Relaxed structures from a DFT study of the gas-phase protolysis TiI4 + N2H4 → Ti(NH2NH)I3 + HI

They can include metastable forms and fragments. Learned potentials proposed many of the starting structures.

A free molecule (3 H, 3 I, 2 N and 1 Ti atoms, singlet), relaxed in ωB97X-D3(BJ):
9
pbc="F F F"
Ti 0.267 -0.813 0.452
I -1.277 -2.262 1.836
I 1.081 -2.194 -1.529
I 2.084 0.109 1.986
N -0.973 0.443 -0.022
H -1.881 0.882 -0.07
N 0.121 1 -0.676
H 0.101 0.969 -1.689
H 0.478 1.866 -0.288

The reactants' complex (4 H, 4 I, 2 N and 1 Ti atoms, singlet), relaxed in ωB97X-D3(BJ):
11
pbc="F F F"
Ti 0.375 -0.938 0.42
I 0.806 -1.342 2.875
I -2.25 -1.386 0.543
I 0.91 -2.983 -0.962
I 2.683 0.311 -0.044
N -0.309 0.54 -1.026
H -1.237 0.459 -1.427
H 0.361 1.013 -1.622
N -0.347 1.112 0.288
H 0.303 1.884 0.38
H -1.295 1.33 0.575

An intermediate (4 H, 4 I, 2 N and 1 Ti atoms, singlet), relaxed in ωB97X-D3(BJ):
11
pbc="F F F"
Ti 0.771 -0.934 0.588
I -1.166 1.03 -2.908
I 1.273 -2.069 -1.532
I -0.353 -2.465 2.251
I 2.861 -0.129 1.754
N 0.185 0.951 0.003
H 0.21 1.757 0.619
H 0.172 1.234 -1.026
N -0.95 0.118 0.167
H -1.404 0.078 -0.797
H -1.6 0.428 0.881
